Relaxed point defects in Ru4PoTe7 (R3)

Each is one defect in a periodic cell, named by the atoms that it adds and removes. Nearby atoms may have rearranged, and its site needn't be the most stable one. Unless it was free, the lattice is the bulk crystal's, which may come from another functional.

One interstitial Po atom (Po5Ru16Te28, charge +4), loosely relaxed in r2SCAN+rVV10:
49
Lattice="0 0 11.0962 0 10.5625 3.6987 -9.1474 -5.2813 3.6987" pbc="T T T"
Te -2.172 -0.918 1.169
Te -2.142 3.88 2.833
Ru -6.876 -1.374 3.694
Ru -2.243 6.479 3.652
Po -0.081 0.058 4.067
Te -3.407 0.641 5.033
Te -8.11 -3.291 5.066
Te -3.541 4.691 5.244
Te -5.726 -0.659 5.983
Te -1.119 3.284 6.086
Te -1.115 7.079 6.075
Te -8.921 0.106 7.005
Te -4.618 7.887 7.003
Ru -4.635 -2.595 7.379
Ru -9.137 -2.493 7.442
Ru -2.259 1.281 7.374
Ru -6.814 1.359 7.399
Ru -4.643 5.336 7.445
Ru -2.346 9.118 7.393
Po -4.535 2.648 7.73
Te -3.443 -0.654 8.746
Te -6.891 -2.649 8.782
Te -7.982 3.284 8.762
Te -2.329 5.258 8.824
Te -6.863 0.009 9.732
Te -1.184 1.919 9.71
Te -5.8 5.968 9.729
Te -2.311 7.941 9.714
Te -4.739 2.716 10.54
Te -0.027 10.54 10.632
Ru -0.011 7.947 11.024
Ru -6.949 -4.006 11.072
Ru -9.141 -0.052 11.148
Ru -4.584 0.031 11.095
Ru -2.386 3.943 11.125
Ru -6.904 3.964 11.067
Po -0.003 5.299 11.489
Te -8.052 2.02 12.437
Te -3.552 6.052 12.358
Te -8.027 -2.022 12.492
Po -3.009 1.638 12.659
Te -1.092 8.488 13.292
Te -5.847 0.586 13.444
Te -5.793 4.617 13.402
Ru -4.579 2.65 14.755
Ru -0.006 10.469 14.759
Po -4.665 7.848 15.184
Te -6.868 2.641 16.157
Te -6.905 5.317 17.102

One interstitial Po atom (Po5Ru16Te28, charge +6), loosely relaxed in r2SCAN+rVV10:
49
Lattice="0 0 11.0962 0 10.5625 3.6987 -9.1474 -5.2813 3.6987" pbc="T T T"
Te -4.589 -2.646 3.25
Po -0.178 0.087 3.195
Te -0.003 5.275 3.249
Ru -4.525 2.616 3.689
Ru -2.284 6.518 3.682
Te -7.923 -3.188 4.927
Te -3.385 0.664 5.062
Te -3.375 4.579 5.081
Te -5.71 -0.668 5.97
Te -1.092 3.211 5.983
Te -6.689 5.253 6.039
Te -1.202 7.199 5.976
Ru -9.144 -2.569 7.249
Ru -6.898 1.271 7.328
Ru -2.363 9.193 7.254
Ru -4.583 -2.63 7.359
Ru -2.294 1.309 7.444
Ru -0.016 5.24 7.355
Ru -4.53 5.339 7.384
Po -4.588 2.666 7.766
Te -0.166 0.083 8.286
Te -6.872 -2.649 8.705
Te -3.538 -0.638 8.734
Te -8.004 3.211 8.657
Te -2.286 5.322 8.75
Te -6.916 0.004 9.641
Te -2.295 8.014 9.638
Te -5.689 5.941 9.684
Te -1.267 2.211 9.804
Te -4.603 2.643 10.625
Ru -0.023 0.008 10.941
Ru -4.662 0.046 11.001
Ru -6.867 3.937 11.036
Ru -2.382 4.044 11.095
Po -4.628 -2.656 11.493
Te -2.466 0.007 12.313
Te -7.992 -1.94 12.436
Te -7.981 1.854 12.374
Te -3.379 6.038 12.4
Po -8.37 4.843 13.131
Te -5.675 0.651 13.401
Te -2.308 2.721 13.359
Te -5.495 4.57 13.426
Te -1.283 8.428 13.479
Ru -6.798 -1.307 14.707
Ru -9.132 2.779 14.749
Ru -6.946 6.517 14.776
Po -9.144 0.066 15.179
Te -6.829 2.59 16.141

One interstitial Po atom (Po5Ru16Te28, charge +5, atomic moments summing to 0.8 μB), loosely relaxed in r2SCAN+rVV10:
49
Lattice="0 0 11.0962 0 10.5625 3.6987 -9.1474 -5.2813 3.6987" pbc="T T T"
Po -0.138 0.064 3.034
Te -4.576 -2.643 3.251
Ru -2.354 -1.36 3.556
Ru -4.536 2.626 3.688
Ru -2.288 6.508 3.687
Te -7.907 -3.15 4.921
Te -3.364 0.664 5.052
Te -6.832 2.597 5.057
Te -3.382 4.577 5.084
Te -5.691 -0.669 5.962
Te -1.09 3.202 5.984
Te -1.198 7.201 5.975
Te -6.678 5.272 6.055
Te -9.145 -0.017 6.948
Ru -9.139 -2.577 7.249
Ru -4.576 -2.634 7.349
Ru -6.879 1.26 7.323
Ru -0.018 5.243 7.348
Ru -4.521 5.34 7.397
Ru -2.27 1.297 7.453
Po -4.568 2.659 7.775
Te -0.141 0.07 8.283
Te -7.966 3.182 8.65
Te -6.87 -2.663 8.702
Te -3.519 -0.654 8.74
Te -2.279 5.323 8.762
Te -6.915 -0.01 9.644
Te -2.282 8.013 9.647
Te -5.694 5.938 9.685
Te -1.27 2.196 9.817
Te -4.611 2.645 10.628
Ru -4.67 0.048 10.993
Ru -0.019 0.016 11.016
Ru -6.88 3.939 11.064
Ru -2.381 4.036 11.106
Po -4.626 -2.661 11.489
Po -0.001 5.347 11.484
Te -2.497 -0.003 12.304
Te -7.995 -1.936 12.44
Te -8.001 1.881 12.389
Te -3.407 6.022 12.418
Po -8.517 4.929 13.084
Te -5.682 0.67 13.391
Te -2.316 2.715 13.365
Te -5.563 4.576 13.427
Te -1.258 8.416 13.493
Ru -6.788 -1.29 14.699
Ru -9.125 2.77 14.76
Ru -6.943 6.522 14.777

One interstitial Te atom (Po4Ru16Te29, charge +4), loosely relaxed in r2SCAN+rVV10:
49
Lattice="0 0 11.0962 0 10.5625 3.6987 -9.1474 -5.2813 3.6987" pbc="T T T"
Te -2.14 -0.604 1.302
Te -2.07 3.754 2.829
Ru -6.878 -1.399 3.7
Ru -2.238 6.475 3.653
Po -0.061 0.052 4.11
Te -3.404 0.617 5.018
Te -8.107 -3.296 5.081
Te -3.537 4.693 5.202
Te -5.724 -0.681 5.991
Te -1.132 7.113 6.042
Te -1.116 3.279 6.087
Te -8.932 0.087 7.016
Te -4.6 7.881 7.008
Ru -4.614 -2.611 7.397
Ru -6.818 1.347 7.383
Ru -2.252 1.271 7.369
Ru -9.146 5.207 7.374
Ru -4.628 5.325 7.444
Ru -2.332 9.12 7.405
Ru -9.098 -2.527 7.467
Po -4.527 2.638 7.635
Te -6.856 -2.658 8.8
Te -3.436 -0.656 8.758
Te -7.993 3.289 8.752
Te -2.318 5.249 8.815
Te -6.868 0.01 9.725
Te -1.186 1.911 9.707
Te -5.791 5.97 9.734
Te -2.306 7.927 9.73
Te -4.787 2.741 10.426
Te -0.01 10.528 10.669
Ru -9.145 -0.043 11.136
Ru -4.589 0.048 11.105
Ru -2.389 3.893 11.106
Ru -6.911 3.956 11.065
Ru -0.017 7.936 11.056
Po -0.006 5.277 11.502
Te -8.07 2.017 12.447
Te -3.516 6.016 12.38
Te -8.026 -2.026 12.486
Te -3.289 1.793 12.552
Te -5.788 4.61 13.398
Te -1.112 8.495 13.355
Te -5.887 0.547 13.459
Ru -4.586 2.595 14.708
Ru -6.922 6.561 14.783
Po -4.609 7.872 15.201
Te -6.867 2.642 16.149
Te -6.887 5.323 17.109

Ru in place of one Po atom (Po3Ru17Te28, charge +2), loosely relaxed in r2SCAN+rVV10:
48
Lattice="0 0 11.0962 0 10.5625 3.6987 -9.1474 -5.2813 3.6987" pbc="T T T"
Te -0.004 5.236 3.288
Ru -6.823 -1.331 3.7
Ru -2.248 6.574 3.692
Ru -0.006 2.321 3.756
Te -8.015 -3.341 5.062
Te -3.382 0.7 5.065
Te -3.428 4.634 5.059
Te -5.71 -0.669 6.015
Te -1.133 3.283 6.04
Te -1.128 7.24 6.009
Te -0.004 0.012 6.862
Te -4.541 7.932 7.009
Ru -4.574 -2.639 7.391
Ru -6.893 1.295 7.392
Ru -2.272 1.317 7.384
Ru -4.567 5.323 7.393
Ru -2.063 9.351 7.413
Po -4.593 2.658 7.841
Te -8.036 3.335 8.738
Te -6.851 -2.704 8.777
Te -3.432 -0.633 8.768
Te -2.294 5.28 8.775
Te -6.865 0.014 9.701
Te -1.156 1.972 9.702
Te -5.704 5.947 9.718
Te -2.274 7.955 9.72
Te -4.604 2.653 10.71
Ru -6.886 -3.962 11.085
Ru -9.145 0.005 11.088
Ru -4.58 0.036 11.099
Ru -0.002 0.003 11.06
Ru -2.322 3.947 11.091
Ru -7.076 4.102 11.12
Ru -0.004 7.95 11.071
Po -4.563 -2.627 11.54
Po -0.001 5.272 11.513
Ru -9.144 5.256 11.692
Te -7.984 -1.975 12.473
Te -2.256 0.009 12.451
Te -8.06 2.011 12.458
Te -3.427 5.941 12.464
Te -5.721 0.66 13.415
Te -2.3 2.641 13.401
Te -5.747 4.616 13.433
Te -1.13 8.568 13.391
Ru -4.577 2.637 14.785
Te -6.877 2.62 16.175
Te -6.858 5.308 17.089

Ru in place of one Po atom (Po3Ru17Te28, charge +4), loosely relaxed in r2SCAN+rVV10:
48
Lattice="0 0 11.0962 0 10.5625 3.6987 -9.1474 -5.2813 3.6987" pbc="T T T"
Ru -6.822 -1.317 3.7
Ru -2.245 6.562 3.68
Ru -0.002 2.317 3.757
Te -8.008 -3.327 5.054
Te -3.382 0.703 5.066
Te -3.421 4.624 5.061
Te -5.711 -0.662 6.018
Te -1.137 3.276 6.046
Te -1.144 7.236 6.003
Te -0.002 0.023 6.913
Te -9.144 -0.048 6.986
Te -4.551 7.926 7
Ru -4.584 -2.643 7.381
Ru -6.9 1.309 7.388
Ru -2.247 1.291 7.395
Ru -4.574 5.323 7.386
Ru -0.005 5.286 7.388
Ru -2.017 9.36 7.421
Po -4.578 2.654 7.835
Te -8.027 3.321 8.734
Te -6.836 -2.691 8.773
Te -3.437 -0.647 8.769
Te -2.302 5.277 8.768
Te -6.864 0.014 9.701
Te -1.169 1.993 9.712
Te -5.712 5.941 9.717
Te -2.301 7.945 9.728
Te -4.598 2.657 10.7
Ru -0.016 7.988 11.037
Ru -6.906 -3.979 11.083
Ru -4.575 0.037 11.096
Ru -0.003 -0.002 11.069
Ru -2.324 3.949 11.094
Ru -7.105 4.112 11.13
Po -4.562 -2.628 11.537
Po -0.004 5.287 11.51
Ru -9.138 5.269 11.719
Te -2.266 0.01 12.445
Te -8.056 1.988 12.444
Te -7.982 -1.973 12.473
Te -3.43 5.943 12.459
Te -5.71 0.653 13.408
Te -2.302 2.65 13.399
Te -5.733 4.616 13.442
Te -1.143 8.558 13.411
Ru -4.572 2.627 14.777
Te -6.869 2.62 16.161
Te -6.846 5.307 17.1

Ru in place of one Po atom (Po3Ru17Te28, charge -2), loosely relaxed in r2SCAN+rVV10:
48
Lattice="0 0 11.0962 0 10.5625 3.6987 -9.1474 -5.2813 3.6987" pbc="T T T"
Te -2.264 -0.003 1.388
Te -2.277 2.67 2.333
Ru -6.829 -1.348 3.689
Ru -4.575 2.642 3.7
Ru -2.243 6.578 3.685
Te -8.049 -3.318 5.092
Te -3.361 0.701 5.059
Te -3.442 4.654 5.067
Te -5.735 -0.685 6.014
Te -1.112 3.266 6.047
Te -1.148 7.236 6.026
Te -9.141 -0.05 7.011
Te -4.545 7.928 7.025
Ru -6.887 1.315 7.389
Ru -2.266 1.306 7.377
Ru -4.586 5.322 7.402
Ru 0 5.278 7.392
Ru -2.143 9.318 7.442
Ru -9.145 -2.746 7.456
Po -4.573 2.652 7.82
Ru -0.034 10.509 7.858
Te -6.875 -2.719 8.769
Te -3.45 -0.633 8.763
Te -8.015 3.344 8.769
Te -2.303 5.258 8.774
Te -6.863 0.031 9.706
Te -1.163 1.957 9.702
Te -5.707 5.921 9.738
Te -2.273 7.971 9.742
Te -0.01 10.545 10.42
Te -4.588 2.642 10.717
Ru -6.882 -3.967 11.075
Ru -4.571 0.025 11.097
Ru -0.019 0.002 11.085
Ru -2.312 3.934 11.083
Ru -6.952 4.017 11.133
Ru -4.577 7.918 11.091
Te -7.986 -1.968 12.463
Te -8.075 2.039 12.457
Te -3.403 5.948 12.465
Te -5.707 0.646 13.428
Te -5.757 4.605 13.43
Te -1.111 8.573 13.401
Ru -9.144 2.675 14.79
Po -9.141 -0.002 15.212
Po -4.561 7.918 15.226
Te -6.877 2.62 16.171
Te -6.877 5.332 17.099

Ru in place of one Po atom (Po3Ru17Te28, charge -4), loosely relaxed in r2SCAN+rVV10:
48
Lattice="0 0 11.0962 0 10.5625 3.6987 -9.1474 -5.2813 3.6987" pbc="T T T"
Ru -0.004 0.003 0.006
Te -2.264 -0.031 1.407
Te -2.284 2.676 2.334
Ru -6.836 -1.35 3.698
Ru -4.576 2.641 3.701
Ru -0.009 2.578 3.739
Ru -2.24 6.573 3.692
Te -8.048 -3.314 5.109
Te -3.349 0.692 5.052
Te -3.449 4.649 5.069
Te -5.75 -0.681 6.023
Te -1.173 7.238 6.039
Te -1.095 3.26 6.055
Te -9.137 -0.033 7.031
Te -4.558 7.925 7.027
Ru -4.576 -2.636 7.397
Ru -6.894 1.315 7.398
Ru -2.263 1.302 7.371
Ru -4.59 5.321 7.392
Ru -0.005 5.287 7.399
Ru -2.238 9.265 7.436
Po -4.576 2.647 7.807
Te -6.887 -2.726 8.764
Te -3.449 -0.633 8.76
Te -8.003 3.349 8.798
Te -2.308 5.249 8.778
Te -6.858 0.037 9.717
Te -1.179 1.941 9.709
Te -2.276 7.987 9.733
Te -5.687 5.911 9.751
Te -4.582 2.642 10.728
Ru -6.88 -3.969 11.068
Ru -4.561 0.033 11.092
Ru -2.315 3.939 11.091
Ru -6.896 3.988 11.138
Ru -0.01 7.961 11.08
Ru -9.137 5.284 11.491
Te -7.977 -1.963 12.461
Te -8.079 2.049 12.456
Te -3.395 5.957 12.466
Te -5.697 0.631 13.43
Te -5.769 4.591 13.441
Te -1.096 8.568 13.415
Te -9.143 5.275 14.054
Po -9.143 0.002 15.211
Po -4.56 7.925 15.209
Te -6.878 2.602 16.168
Te -6.878 5.338 17.094

Ru in place of one Po atom (Po3Ru17Te28, charge +1, atomic moments summing to 1 μB), loosely relaxed in r2SCAN+rVV10:
48
Lattice="0 0 11.0962 0 10.5625 3.6987 -9.1474 -5.2813 3.6987" pbc="T T T"
Ru -6.83 -1.34 3.7
Ru -2.108 -1.212 3.726
Ru -2.251 6.565 3.698
Ru -0.007 2.425 3.751
Te -8.025 -3.345 5.078
Te -3.384 0.711 5.071
Te -3.428 4.628 5.066
Te -5.716 -0.672 6.014
Te -1.129 3.273 6.04
Te -1.129 7.259 6.014
Te -9.145 -0.048 6.99
Te -4.546 7.933 7.004
Ru -6.884 1.299 7.391
Ru -2.27 1.321 7.387
Ru -4.575 5.326 7.392
Ru -0.003 5.29 7.384
Po -4.586 2.662 7.84
Te -8.031 3.334 8.749
Te -6.862 -2.697 8.774
Te -3.423 -0.642 8.766
Te -2.297 5.274 8.771
Te -6.863 0.02 9.704
Te -1.153 1.966 9.707
Te -5.709 5.945 9.716
Te -2.275 7.95 9.724
Te -0.003 10.554 10.52
Te -4.597 2.646 10.708
Ru -6.889 -3.954 11.084
Ru -4.574 0.031 11.097
Ru -2.322 3.945 11.087
Ru -7.032 4.082 11.126
Ru -4.573 7.92 11.089
Ru -0.004 7.95 11.083
Po -4.563 -2.632 11.536
Po 0 5.272 11.522
Ru -9.145 5.223 11.644
Te -7.994 -1.967 12.47
Te -2.26 0.001 12.458
Te -8.059 2.014 12.46
Te -3.422 5.941 12.467
Te -5.718 0.651 13.416
Te -2.286 2.64 13.406
Te -5.747 4.627 13.437
Te -1.126 8.559 13.403
Ru -4.577 2.641 14.775
Ru -0.003 10.556 14.765
Te -6.871 2.62 16.175
Te -6.868 5.31 17.085

Ru in place of one Po atom (Po3Ru17Te28, charge -1, atomic moments summing to 1.3 μB), loosely relaxed in r2SCAN+rVV10:
48
Lattice="0 0 11.0962 0 10.5625 3.6987 -9.1474 -5.2813 3.6987" pbc="T T T"
Te -2.261 -0.004 1.387
Te -2.28 2.658 2.32
Te -0.003 5.24 3.312
Ru -6.83 -1.338 3.691
Ru 0.001 2.501 3.746
Ru -2.255 6.578 3.692
Te -8.025 -3.329 5.079
Te -3.368 0.697 5.057
Te -3.438 4.64 5.061
Te -5.729 -0.678 6.012
Te -1.117 3.271 6.043
Te -1.149 7.237 6.026
Te -0.002 0 6.8
Te -4.542 7.938 7.019
Ru -6.887 1.304 7.39
Ru -2.273 1.318 7.381
Ru -4.582 5.329 7.389
Ru -0.006 5.278 7.399
Ru -2.151 9.304 7.43
Po -4.588 2.661 7.829
Te -6.868 -2.706 8.774
Te -3.437 -0.641 8.761
Te -8.025 3.332 8.761
Te -2.307 5.264 8.774
Te -6.867 0.031 9.712
Te -1.161 1.957 9.708
Te -5.709 5.929 9.728
Te -2.274 7.966 9.73
Te -4.59 2.646 10.714
Ru -6.874 -3.97 11.078
Ru -4.565 0.036 11.087
Ru -0.006 -0.002 11.085
Ru -2.318 3.942 11.083
Ru -6.993 4.035 11.123
Ru -4.578 7.917 11.089
Ru -0.006 7.948 11.086
Po -4.564 -2.627 11.533
Ru -9.136 5.267 11.6
Te -7.982 -1.975 12.462
Te -8.069 2.027 12.457
Te -3.412 5.947 12.465
Te -5.702 0.642 13.415
Te -5.753 4.606 13.43
Te -1.111 8.567 13.406
Ru -4.575 2.637 14.783
Po -9.145 -0.007 15.212
Te -6.874 2.609 16.168
Te -6.874 5.314 17.091

Ru in place of one Te atom (Po4Ru17Te27, charge +2), loosely relaxed in r2SCAN+rVV10:
48
Lattice="0 0 11.0962 0 10.5625 3.6987 -9.1474 -5.2813 3.6987" pbc="T T T"
Te -2.306 -0.019 1.401
Te 0 5.282 3.27
Ru -6.814 -1.341 3.679
Ru -4.566 2.644 3.734
Ru -0.003 2.705 3.689
Ru -2.241 6.571 3.677
Te -7.999 -3.273 5.094
Te -3.407 0.642 5.065
Te -6.859 2.643 5.093
Te -3.409 4.632 5.078
Te -5.725 -0.685 6.031
Te -1.08 3.277 6.032
Te -6.897 5.288 6.048
Te -1.16 7.233 6.02
Ru -0.001 0.014 6.815
Te -4.581 7.901 6.95
Ru -2.035 1.157 7.362
Ru -6.904 1.282 7.379
Ru -9.145 5.278 7.45
Ru -4.575 5.332 7.376
Ru -0.002 5.27 7.426
Ru -2.342 9.186 7.38
Po -4.547 2.624 7.777
Te -6.884 -2.662 8.774
Te -3.431 -0.656 8.775
Te -7.986 3.286 8.785
Te -2.298 5.273 8.787
Te -6.867 0.014 9.716
Te -5.697 5.921 9.726
Te -2.309 7.984 9.715
Te -1.124 1.935 9.76
Te -4.556 2.621 10.649
Ru -7.113 -4.095 11.069
Ru -4.583 0.05 11.079
Ru -6.793 3.915 11.085
Ru -2.331 3.936 11.077
Ru -4.571 7.917 11.124
Po -4.603 -2.651 11.477
Po -9.144 5.269 11.564
Te -8.014 -1.978 12.484
Te -7.994 1.995 12.454
Te -3.431 5.93 12.478
Te -5.696 0.653 13.434
Te -2.285 2.674 13.41
Te -5.757 4.563 13.429
Te -1.119 8.62 13.437
Ru -9.142 2.979 14.732
Po -9.14 0.043 15.196

Ru in place of one Te atom (Po4Ru17Te27, charge -2), loosely relaxed in r2SCAN+rVV10:
48
Lattice="0 0 11.0962 0 10.5625 3.6987 -9.1474 -5.2813 3.6987" pbc="T T T"
Te -2.287 -0.043 1.394
Te -4.586 -2.644 3.257
Te -0.006 5.274 3.273
Ru -6.821 -1.339 3.692
Ru -4.566 2.643 3.716
Ru -0.012 2.691 3.677
Ru -2.24 6.582 3.681
Te -8.019 -3.275 5.088
Te -3.393 0.66 5.061
Te -3.425 4.647 5.068
Te -5.743 -0.69 6.03
Te -1.068 3.242 6.037
Te -1.16 7.231 6.021
Ru -2.165 1.234 7.351
Ru -6.913 1.294 7.391
Ru -9.131 5.284 7.424
Ru -4.589 5.341 7.376
Ru -0.003 5.278 7.409
Ru -2.344 9.19 7.393
Po -4.573 2.641 7.77
Po -9.14 -5.277 8.023
Te -6.883 -2.685 8.751
Te -3.43 -0.637 8.761
Te -7.976 3.306 8.784
Te -2.302 5.256 8.777
Te -6.858 0.032 9.72
Te -1.137 1.928 9.722
Te -5.683 5.917 9.729
Te -2.279 7.999 9.731
Ru -9.11 -5.231 10.674
Te -4.574 2.626 10.668
Ru -7.04 -4.062 11.045
Ru -4.566 0.047 11.078
Ru -6.802 3.924 11.093
Ru -2.333 3.916 11.076
Ru -4.568 7.92 11.115
Po -4.592 -2.647 11.453
Po -0.005 5.314 11.47
Te -8.024 2.009 12.442
Te -7.985 -1.965 12.468
Te -3.403 5.945 12.469
Te -5.686 0.641 13.429
Te -2.284 2.675 13.411
Te -5.777 4.566 13.434
Te -1.077 8.595 13.405
Ru -9.14 2.791 14.724
Te -6.876 2.611 16.163
Te -6.893 5.299 17.113

Ru in place of one Te atom (Po4Ru17Te27, charge -4), relaxed in r2SCAN+rVV10:
48
Lattice="0 0 11.0962 0 10.5625 3.6987 -9.1474 -5.2813 3.6987" pbc="T T T"
Te -4.566 -2.636 3.307
Ru -6.819 -1.339 3.691
Ru -4.566 2.644 3.719
Ru -2.245 6.58 3.696
Po -0.005 0.006 4.086
Te -8.019 -3.276 5.065
Te -3.384 0.654 5.065
Te -3.445 4.663 5.067
Te -5.744 -0.691 6.031
Te -1.122 3.302 6.068
Te -1.21 7.209 6.07
Te -9.141 -0.006 6.977
Ru -9.142 -2.591 7.404
Ru -6.879 1.307 7.372
Ru -2.247 1.299 7.387
Ru -4.516 5.367 7.423
Ru -2.328 9.216 7.373
Ru -0.027 5.311 7.456
Po -4.545 2.679 7.802
Te -3.448 -0.64 8.747
Te -6.872 -2.672 8.771
Te -7.98 3.317 8.759
Ru -2.287 5.259 8.762
Te -2.288 7.689 9.616
Te -6.852 0.071 9.724
Te -1.196 2.001 9.714
Te -5.625 5.908 9.739
Te -4.569 2.647 10.693
Te -0.009 10.531 10.692
Ru -2.344 3.997 11.043
Ru -6.913 -3.979 11.078
Ru -0.015 0.013 11.105
Ru -4.563 0.053 11.083
Ru -6.82 3.944 11.088
Ru -4.586 7.911 11.111
Po -0.023 5.288 11.435
Po -4.58 -2.63 11.49
Te -7.966 -1.949 12.461
Te -2.296 -0.021 12.473
Te -8.029 2.023 12.461
Te -3.387 5.977 12.463
Te -5.666 0.646 13.433
Te -2.286 2.718 13.426
Te -5.743 4.594 13.436
Te -1.101 8.558 13.434
Ru -9.13 2.669 14.792
Te -6.869 2.618 16.167
Te -6.866 5.354 17.127

Ru in place of one Te atom (Po4Ru17Te27, charge +1, atomic moments summing to 1 μB), loosely relaxed in r2SCAN+rVV10:
48
Lattice="0 0 11.0962 0 10.5625 3.6987 -9.1474 -5.2813 3.6987" pbc="T T T"
Te -2.296 -0.022 1.398
Te -0.007 5.28 3.264
Ru -6.817 -1.342 3.684
Ru -4.568 2.639 3.725
Ru 0.001 2.699 3.684
Ru -2.243 6.577 3.678
Po -0.001 -0.001 4.211
Te -8 -3.281 5.092
Te -3.407 0.645 5.064
Te -3.407 4.628 5.075
Te -5.724 -0.682 6.029
Te -1.081 3.269 6.036
Te -6.886 5.286 6.039
Te -1.159 7.236 6.019
Ru -0.005 0.054 6.865
Te -4.583 7.904 6.953
Ru -2.081 1.174 7.367
Ru -6.91 1.285 7.377
Ru -9.142 5.28 7.438
Ru -4.572 5.333 7.376
Ru 0 5.275 7.417
Ru -2.346 9.187 7.38
Po -4.559 2.628 7.776
Te -6.879 -2.665 8.773
Te -3.432 -0.66 8.779
Te -7.99 3.29 8.784
Te -2.295 5.275 8.787
Te -6.863 0.016 9.714
Te -5.698 5.919 9.725
Te -2.297 7.984 9.716
Te -1.117 1.94 9.753
Te -4.56 2.625 10.648
Ru -7.074 -4.08 11.071
Ru -4.577 0.052 11.079
Ru -6.794 3.913 11.087
Ru -2.331 3.933 11.077
Ru -4.571 7.915 11.119
Po -4.6 -2.647 11.481
Te -8.014 -1.977 12.481
Te -7.995 2.002 12.453
Te -3.431 5.929 12.479
Te -5.7 0.645 13.43
Te -2.284 2.668 13.408
Te -5.764 4.567 13.432
Te -1.11 8.618 13.415
Ru -9.14 2.899 14.726
Po -9.143 0.043 15.199
Te -6.869 2.642 16.177

Ru in place of one Te atom (Po4Ru17Te27, charge +3, atomic moments summing to 0.9 μB), loosely relaxed in r2SCAN+rVV10:
48
Lattice="0 0 11.0962 0 10.5625 3.6987 -9.1474 -5.2813 3.6987" pbc="T T T"
Te -2.28 -0.015 1.403
Te -2.271 2.663 2.327
Ru -6.824 -1.348 3.689
Ru -4.567 2.636 3.725
Ru -2.26 6.551 3.698
Te -8.018 -3.312 5.082
Te -3.439 0.662 5.057
Te -6.838 2.623 5.093
Te -3.41 4.623 5.086
Te -5.747 -0.679 6.033
Te -1.08 3.29 6.03
Te -6.817 5.282 6.018
Te -1.162 7.262 6.035
Te -9.145 -0.007 6.988
Te -4.564 7.919 6.979
Ru -9.144 -2.596 7.414
Ru -4.585 -2.642 7.415
Ru -2.062 1.173 7.355
Ru -6.904 1.3 7.396
Ru -4.558 5.327 7.386
Ru -2.323 9.213 7.427
Po -4.54 2.62 7.812
Po -9.139 -5.271 8.233
Te -6.865 -2.639 8.759
Te -3.46 -0.666 8.774
Te -8.012 3.325 8.778
Te -2.295 5.285 8.794
Te -6.861 0.032 9.722
Te -1.159 2.02 9.727
Te -5.713 5.912 9.732
Te -2.316 7.972 9.721
Te -4.573 2.635 10.672
Ru -0.005 0.005 10.924
Ru -7.089 -4.089 11.042
Ru -9.144 0.012 11.118
Ru -4.573 0.049 11.087
Ru -6.819 3.928 11.123
Ru -2.329 3.955 11.093
Po -4.619 -2.648 11.516
Ru 0 10.56 11.496
Te -7.992 1.986 12.45
Te -8.002 -1.939 12.477
Te -3.437 5.938 12.479
Te -5.691 0.636 13.431
Te -5.74 4.566 13.42
Te -1.178 8.544 13.425
Ru -9.142 2.929 14.757
Po -9.136 0.051 15.22

Po in place of one Ru atom (Po5Ru15Te28, charge +2), relaxed in r2SCAN+rVV10:
48
Lattice="0 0 11.0962 0 10.5625 3.6987 -9.1474 -5.2813 3.6987" pbc="T T T"
Te -4.565 -2.636 3.274
Ru -6.788 -1.291 3.666
Ru -2.339 -1.343 3.703
Ru -4.574 2.641 3.701
Ru -2.278 6.529 3.689
Po -0.004 0.009 4.098
Te -3.41 0.675 5.061
Te -6.872 2.599 5.079
Te -3.394 4.609 5.066
Te -7.873 -3.047 5.193
Te -6.592 5.308 5.867
Te -5.687 -0.673 6.013
Te -1.112 3.279 6.022
Te -1.191 7.225 6.015
Te -9.143 -0.016 6.977
Ru -9.144 -2.579 7.401
Ru -4.573 -2.641 7.401
Ru -6.872 1.251 7.377
Ru -2.261 1.309 7.357
Ru -4.518 5.333 7.38
Ru 0.001 5.281 7.4
Po -4.566 2.648 7.795
Te -6.869 -2.669 8.768
Te -3.446 -0.626 8.765
Te -2.29 5.318 8.774
Te -7.863 3.071 8.899
Te -1.284 2.191 9.577
Te -6.872 -0.025 9.702
Te -5.679 5.918 9.709
Te -2.294 7.961 9.71
Te -4.587 2.637 10.669
Ru -0.005 7.957 11.047
Po 0 -0.001 11.094
Ru -4.632 0.05 11.068
Ru -6.811 3.933 11.097
Ru -2.355 3.978 11.072
Po -4.579 -2.643 11.491
Po -0.004 5.297 11.488
Te -7.956 -1.964 12.462
Te -8.014 2.011 12.451
Te -3.46 5.935 12.464
Te -2.572 -0.017 12.607
Te -1.255 8.336 13.277
Te -5.734 0.68 13.406
Te -2.293 2.692 13.394
Te -5.738 4.589 13.417
Te -9.146 5.275 14.37
Ru -6.885 6.574 14.75

Po in place of one Ru atom (Po5Ru15Te28, charge +4, atomic moments summing to 1.7 μB), relaxed in r2SCAN+rVV10:
48
Lattice="0 0 11.0962 0 10.5625 3.6987 -9.1474 -5.2813 3.6987" pbc="T T T"
Ru -6.799 -1.313 3.667
Ru -4.574 2.636 3.707
Ru 0 2.686 3.695
Ru -2.269 6.539 3.695
Po 0.001 10.556 3.699
Po -0.009 0.001 4.106
Te -3.411 0.676 5.065
Te -6.869 2.598 5.077
Te -3.393 4.601 5.07
Te -7.863 -3.04 5.215
Te -6.581 5.299 5.865
Te -5.683 -0.671 6.022
Te -1.105 3.278 6.021
Te -1.2 7.228 6.023
Te -9.142 -0.024 6.979
Te -4.567 7.92 6.976
Ru -6.88 1.263 7.375
Ru -2.247 1.299 7.374
Ru -4.525 5.328 7.394
Ru 0 5.276 7.404
Ru -2.335 9.21 7.407
Po -4.564 2.645 7.801
Te -6.87 -2.678 8.772
Te -3.457 -0.634 8.77
Te -2.292 5.318 8.78
Te -7.854 3.03 8.932
Te -1.295 2.221 9.553
Te -6.868 -0.035 9.708
Te -5.67 5.916 9.715
Te -2.295 7.959 9.72
Te -4.588 2.63 10.674
Ru -4.622 0.045 11.067
Ru -6.823 3.93 11.089
Ru -2.348 3.956 11.086
Ru -4.575 7.918 11.106
Ru -0.001 7.963 11.064
Po -0.005 5.293 11.497
Te -7.95 -1.976 12.46
Te -8.02 2 12.462
Te -3.465 5.926 12.462
Te -2.579 -0.019 12.621
Te -1.265 8.318 13.262
Te -5.734 0.677 13.416
Te -2.296 2.682 13.41
Te -5.737 4.577 13.422
Te -9.14 5.271 14.37
Ru -6.889 6.57 14.757
Po -4.578 7.916 15.197
